Relaxed structures: Im-3m Ta(100) on P63/mmc Hf2S(10-12)

4 cells of Ta(100) on 1 of Hf2S(10-12), with [001] along [1-210]; the film is strained by +2.2% and −0.7% in the plane and −0.9% along its normal. The learned potential PET-MAD placed the film on the substrate, for up to three pairs of terminations. DFT then relaxed up to 6 Å on each side of the interface, with the rest of the substrate held and the rest of the film rigid, and the same atoms of each slab alone.

The interface (Hf20S10Ta28), relaxed in r2SCAN+rVV10:
58
Lattice="3.3657 0 0 0 13.0809 0 0 0 35.84" pbc="T T F"
S 1.677 4.039 6.617
S 3.362 10.498 6.588
Hf 1.678 8.577 6.702
Hf 3.355 6.025 6.839
Hf 0.004 12.85 7.712
Hf 3.361 2.857 8.201
Hf 3.365 9.836 9.182
S 3.363 5.26 9.293
S 1.686 11.792 9.305
Hf 1.679 7.279 9.387
Hf 1.682 1.175 10.171
Hf 1.681 4.119 10.916
Hf 1.683 11.1 11.799
S 0 0.023 11.887
S 1.683 6.563 11.887
Hf 0 8.567 11.975
Hf 0 2.459 12.845
Hf 0.001 5.414 13.572
Hf 0.001 12.422 14.437
S 1.683 1.329 14.487
S 0.001 7.91 14.455
Hf 1.684 9.934 14.635
Hf 1.684 3.697 15.515
Hf 1.684 6.721 16.017
Hf 1.685 0.587 16.944
S 1.685 9.265 17.102
S 0.002 2.51 17.306
Hf 0.003 11.172 17.586
Hf 0.002 4.987 17.855
Hf 0.003 7.868 18.381
Ta 1.685 2.805 19.414
Ta 1.686 12.805 19.636
Ta 1.686 9.659 19.808
Ta 1.685 6.183 19.935
Ta 0.003 4.448 21.23
Ta 0.004 1.34 21.257
Ta 0.004 11.209 21.323
Ta 0.004 7.913 21.434
Ta 1.687 2.945 22.91
Ta 1.687 12.807 22.911
Ta 1.687 6.178 22.968
Ta 1.687 9.543 22.999
Ta 0.004 1.335 24.58
Ta 0.004 4.605 24.58
Ta 0.004 7.876 24.58
Ta 0.004 11.146 24.58
Ta 1.687 2.969 26.237
Ta 1.687 6.239 26.237
Ta 1.687 9.509 26.237
Ta 1.687 12.78 26.237
Ta 0.001 1.332 27.898
Ta 0.001 4.602 27.898
Ta 0.001 7.872 27.898
Ta 0.001 11.142 27.898
Ta 1.682 2.969 29.319
Ta 1.682 6.239 29.319
Ta 1.682 9.509 29.319
Ta 1.682 12.779 29.319

The strained slab of Im-3m Ta(100) alone (Ta28), relaxed in r2SCAN+rVV10:
28
Lattice="3.3657 0 0 0 13.0809 0 0 0 23.04" pbc="T T F"
Ta 1.693 2.986 6.785
Ta 1.693 6.256 6.785
Ta 1.693 9.526 6.785
Ta 1.693 12.797 6.785
Ta 0.01 1.351 8.209
Ta 0.01 4.621 8.209
Ta 0.01 7.891 8.209
Ta 0.01 11.162 8.209
Ta 1.693 2.986 9.846
Ta 1.693 6.256 9.846
Ta 1.693 9.527 9.846
Ta 1.693 12.797 9.846
Ta 0.01 1.351 11.516
Ta 0.01 4.621 11.516
Ta 0.01 7.892 11.516
Ta 0.01 11.162 11.516
Ta 1.692 2.985 13.174
Ta 1.692 6.255 13.174
Ta 1.692 9.525 13.174
Ta 1.692 12.796 13.174
Ta 0.006 1.348 14.834
Ta 0.006 4.618 14.834
Ta 0.006 7.888 14.834
Ta 0.006 11.158 14.834
Ta 1.687 2.985 16.256
Ta 1.687 6.255 16.256
Ta 1.687 9.525 16.256
Ta 1.687 12.795 16.256

The interface (Hf20S10Ta28), relaxed in r2SCAN+rVV10:
58
Lattice="3.3657 0 0 0 13.0809 0 0 0 38.4" pbc="T T F"
Hf 1.685 1.569 7.699
S 1.677 4.038 8.277
S 3.363 10.472 8.326
Hf 1.678 8.589 8.431
Hf 3.357 6.069 8.585
Hf 3.365 12.882 9.347
Hf 3.362 2.887 10.014
Hf 3.364 9.801 10.908
S 3.364 5.278 11.024
S 1.682 11.785 11.025
Hf 1.68 7.27 11.126
Hf 1.682 1.167 11.915
Hf 1.683 4.127 12.659
Hf 1.683 11.1 13.528
S 0 0.023 13.616
S 1.683 6.563 13.616
Hf 0 8.567 13.704
Hf 0 2.466 14.549
Hf 0 5.436 15.325
Hf 0 12.403 16.138
S 1.683 1.32 16.176
S 0.001 7.891 16.207
Hf 1.684 9.902 16.382
Hf 1.684 3.694 17.201
Hf 1.684 6.807 17.882
Hf 1.684 0.593 18.638
S 1.685 9.225 18.828
S 0.001 2.51 18.949
Hf 0.003 11.149 19.114
Hf 0.002 4.992 19.458
Ta 1.687 2.951 20.946
Ta 1.687 6.543 21.114
Ta 1.688 12.659 21.216
Ta 1.687 9.459 21.267
Ta 0.005 4.617 22.615
Ta 0.006 1.367 22.655
Ta 0.005 7.878 22.824
Ta 0.005 11.131 22.75
Ta 1.689 2.978 24.293
Ta 1.688 6.177 24.342
Ta 1.689 12.81 24.338
Ta 1.689 9.549 24.395
Ta 0.006 1.35 25.986
Ta 0.006 4.62 25.986
Ta 0.006 7.89 25.986
Ta 0.006 11.161 25.986
Ta 1.688 2.984 27.644
Ta 1.688 6.254 27.644
Ta 1.688 9.524 27.644
Ta 1.688 12.795 27.644
Ta 0.002 1.347 29.304
Ta 0.002 4.617 29.304
Ta 0.002 7.887 29.304
Ta 0.002 11.157 29.304
Ta 1.683 2.984 30.726
Ta 1.683 6.254 30.726
Ta 1.683 9.524 30.726
Ta 1.683 12.794 30.726

The interface (Hf20S10Ta28), relaxed in r2SCAN+rVV10:
58
Lattice="3.3657 0 0 0 13.0809 0 0 0 38.4" pbc="T T F"
Hf 1.679 11.808 7.518
Hf 1.689 1.512 8.271
S 1.676 4.009 8.87
S 3.361 10.516 8.981
Hf 1.676 8.533 9.052
Hf 3.355 6.03 9.189
Hf 0 12.908 10.018
Hf 3.363 2.885 10.627
Hf 3.363 9.8 11.534
S 3.364 5.264 11.641
Hf 1.679 7.261 11.739
S 1.682 11.786 11.671
Hf 1.683 1.177 12.555
Hf 1.683 4.127 13.287
S 0 0.023 14.245
S 1.683 6.563 14.245
Hf 1.683 11.1 14.157
Hf 0 8.567 14.333
Hf 0.001 2.464 15.211
Hf 0.001 5.449 15.924
Hf 0.001 12.421 16.731
S 1.684 1.346 16.903
S 0.001 7.81 16.928
Hf 1.684 9.81 16.883
Hf 1.685 3.833 17.823
Hf 1.685 6.734 18.77
Hf 0.001 11.077 19.275
S 0.002 2.83 19.398
S 1.685 9.146 19.422
Hf 1.686 0.689 19.517
Ta 0.003 5.083 20.79
Ta 0.003 8.414 21.138
Ta 0.006 2.151 21.685
Ta 0.008 12.09 21.652
Ta 1.688 6.802 22.658
Ta 1.69 10.139 22.88
Ta 1.69 3.808 22.955
Ta 1.69 0.467 23.15
Ta 0.006 8.49 24.448
Ta 0.007 5.352 24.537
Ta 0.007 11.755 24.624
Ta 0.007 2.083 24.66
Ta 1.69 0.361 26.21
Ta 1.69 3.631 26.21
Ta 1.69 6.901 26.21
Ta 1.69 10.171 26.21
Ta 0.007 1.995 27.867
Ta 0.007 5.265 27.867
Ta 0.007 8.535 27.867
Ta 0.007 11.806 27.867
Ta 1.687 0.357 29.527
Ta 1.687 3.628 29.527
Ta 1.687 6.898 29.527
Ta 1.687 10.168 29.527
Ta 0.002 1.994 30.949
Ta 0.002 5.265 30.949
Ta 0.002 8.535 30.949
Ta 0.002 11.805 30.949
